Relaxed structures: C2/m CoGe(100) on Fm-3m Cu(110)

1 cell of CoGe(100) on 2 of Cu(110), with [010] along [001]; the film is strained by +3.8% and −3.6% in the plane and +0.4% along its normal. The learned potential PET-MAD placed the film on the substrate, for up to three pairs of terminations. DFT then relaxed up to 6 Å on each side of the interface, with the rest of the substrate held and the rest of the film rigid, and the same atoms of each slab alone.

The strained slab of C2/m CoGe(100) alone (12 Co and 12 Ge atoms), relaxed in r2SCAN+rVV10:
24
Lattice="0 3.5694 0 -5.0479 0 0 0 0 28.8" pbc="T T F"
Ge -1.106 1.785 6.657
Co -3.714 1.785 6.95
Co -2.166 0 7.85
Ge -4.677 0 8.063
Ge -2.197 1.785 9.352
Co -3.447 0 10.134
Co -0.925 0 10.135
Ge -4.69 1.785 10.929
Ge -2.179 0 12.218
Co -4.701 0.001 12.401
Co -3.135 1.782 13.595
Ge -0.609 1.779 13.78
Ge -3.172 0.001 15.06
Co -4.417 1.784 15.86
Co -1.893 1.785 15.858
Ge -0.614 3.567 16.657
Ge -3.179 1.781 17.932
Co -0.659 1.781 18.123
Co -4.149 3.567 19.265
Ge -1.617 3.567 19.463
Ge -4.184 1.782 20.818
Co -2.869 3.567 21.462
Co -0.394 3.567 21.534
Ge -1.654 1.782 22.166

The interface (12 Co, 20 Cu and 12 Ge atoms), relaxed in r2SCAN+rVV10:
44
Lattice="0 3.5694 0 -5.0479 0 0 0 0 43.2" pbc="T T F"
Cu -3.782 1.783 7.482
Cu -1.258 1.783 7.482
Cu -5.044 3.568 8.617
Cu -2.52 3.568 8.617
Cu -3.781 1.785 9.915
Cu -1.257 1.785 9.915
Cu -5.046 0 11.15
Cu -2.523 0 11.15
Cu -3.786 1.785 12.388
Cu -1.262 1.785 12.388
Cu -2.527 3.569 13.643
Cu -0.004 3.569 13.658
Cu -3.797 1.783 14.903
Cu -1.261 1.783 14.902
Cu -2.532 3.567 16.123
Cu -0.007 3.567 16.192
Cu -3.804 1.782 17.434
Cu -1.262 1.782 17.424
Cu -2.528 3.565 18.554
Cu -0.02 3.566 18.721
Ge -2.52 1.78 20.106
Co -3.794 3.564 20.83
Co -1.292 3.564 20.886
Ge -5.039 1.779 21.538
Ge -2.541 3.564 22.919
Co -5.028 3.564 23.07
Co -3.458 1.779 24.299
Ge -0.91 1.779 24.458
Ge -3.455 3.564 25.753
Co -4.7 1.777 26.552
Co -2.177 1.778 26.55
Ge -0.898 3.561 27.35
Ge -3.46 1.779 28.631
Co -0.935 1.779 28.814
Co -4.417 3.56 30.007
Ge -1.891 3.557 30.192
Ge -4.442 1.776 31.478
Co -3.159 3.561 32.257
Co -0.637 3.561 32.272
Ge -1.883 1.777 33.06
Ge -4.463 3.56 34.341
Co -1.942 3.562 34.553
Co -0.354 1.776 35.527
Ge -2.975 1.776 35.777

The strained slab of C2/m CoGe(100) alone (12 Co and 12 Ge atoms), relaxed in r2SCAN+rVV10:
24
Lattice="0 3.5694 0 -5.0479 0 0 0 0 28.8" pbc="T T F"
Ge -2.554 1.772 6.578
Co -3.824 3.557 7.207
Co -1.363 3.557 7.294
Ge -0.044 1.772 7.914
Ge -2.601 3.557 9.312
Co -0.045 3.557 9.432
Co -3.519 1.772 10.689
Ge -0.963 1.772 10.847
Ge -3.523 3.557 12.146
Co -4.768 1.77 12.945
Co -2.244 1.772 12.943
Ge -0.965 3.554 13.743
Ge -3.527 1.772 15.024
Co -1.002 1.772 15.207
Co -4.484 3.553 16.401
Ge -1.958 3.55 16.585
Ge -4.51 1.769 17.871
Co -3.227 3.554 18.65
Co -0.705 3.555 18.665
Ge -1.95 1.77 19.453
Ge -4.53 3.553 20.734
Co -2.009 3.555 20.946
Co -0.421 1.769 21.92
Ge -3.042 1.769 22.17
